Relaxed structures from a DFT study of an adlayer of atomic N on Rh(211)

They can include metastable forms and reference structures, such as a clean host or a free molecule. Learned potentials proposed many of the starting structures, and made any amorphous part.

A slab (N20Rh72), relaxed in rev-vdW-DF2 with the first 36 atoms held:
92
Lattice="10.4379 0 0 -2.0876 10.227 0 0 0 25" pbc="T T F"
Rh 9.394 0.852 6
Rh 7.307 2.557 6
Rh 5.219 4.261 6
Rh 3.131 5.966 6
Rh 1.044 7.67 6
Rh -1.044 9.375 6
Rh 3.479 0 6.778
Rh 1.392 1.704 6.778
Rh -0.696 3.409 6.778
Rh 7.654 5.114 6.778
Rh 5.567 6.818 6.778
Rh 3.479 8.523 6.778
Rh 5.915 0.852 7.556
Rh 3.827 2.557 7.556
Rh 1.74 4.261 7.556
Rh -0.348 5.966 7.556
Rh 8.002 7.67 7.556
Rh 5.915 9.375 7.556
Rh 0 0 8.334
Rh 8.35 1.704 8.334
Rh 6.263 3.409 8.334
Rh 4.175 5.114 8.334
Rh 2.088 6.818 8.334
Rh 0 8.523 8.334
Rh 2.436 0.852 9.112
Rh 0.348 2.557 9.112
Rh 8.698 4.261 9.112
Rh 6.611 5.966 9.112
Rh 4.523 7.67 9.112
Rh 2.436 9.375 9.112
Rh 6.959 0 9.89
Rh 4.871 1.704 9.89
Rh 2.783 3.409 9.89
Rh 0.696 5.114 9.89
Rh -1.392 6.818 9.89
Rh 6.959 8.523 9.89
Rh 9.392 0.85 10.626
Rh 7.304 2.553 10.62
Rh 5.216 4.258 10.62
Rh 3.13 5.963 10.626
Rh 1.041 7.667 10.62
Rh -1.047 9.372 10.62
Rh 1.375 1.683 11.401
Rh 9.725 3.388 11.401
Rh 7.641 5.096 11.401
Rh 5.55 6.797 11.401
Rh 3.462 8.502 11.401
Rh 1.378 10.21 11.401
Rh 5.85 0.761 12.24
Rh 3.751 2.475 12.24
Rh 1.687 4.196 12.241
Rh -0.412 5.875 12.239
Rh 7.926 7.589 12.239
Rh 5.862 9.31 12.24
Rh 6.306 3.462 13.048
Rh 0.043 8.575 13.048
Rh 0.073 0.099 13.092
Rh 8.433 1.796 13.093
Rh 4.249 5.213 13.093
Rh 2.17 6.91 13.092
N 6.595 1.609 13.783
N 4.432 3.374 13.783
N 2.363 5.024 13.832
N 0.332 6.722 13.783
N 8.608 8.488 13.783
N 6.538 10.138 13.832
Rh 0.447 2.678 14.131
Rh 4.622 7.792 14.131
Rh 2.578 0.966 14.205
Rh 8.781 4.423 14.204
Rh 6.753 6.08 14.204
Rh 2.518 9.537 14.205
N 0.751 0.882 14.767
N 9.064 2.618 14.767
N 6.843 4.12 14.803
N 4.927 5.996 14.767
N 2.801 7.731 14.767
N 0.58 9.233 14.803
N 4.24 0.931 15.141
N 8.415 6.045 15.141
Rh 6.985 0.123 15.385
Rh 2.898 3.46 15.385
Rh 0.722 5.236 15.384
Rh 7.073 8.573 15.385
Rh 5.5 2.476 15.614
Rh -0.762 7.589 15.613
N 1.098 3.476 15.865
N 5.274 8.589 15.865
N 6.527 1.306 16.618
N 4.148 3.248 16.618
N 0.265 6.419 16.618
N 8.324 8.362 16.618
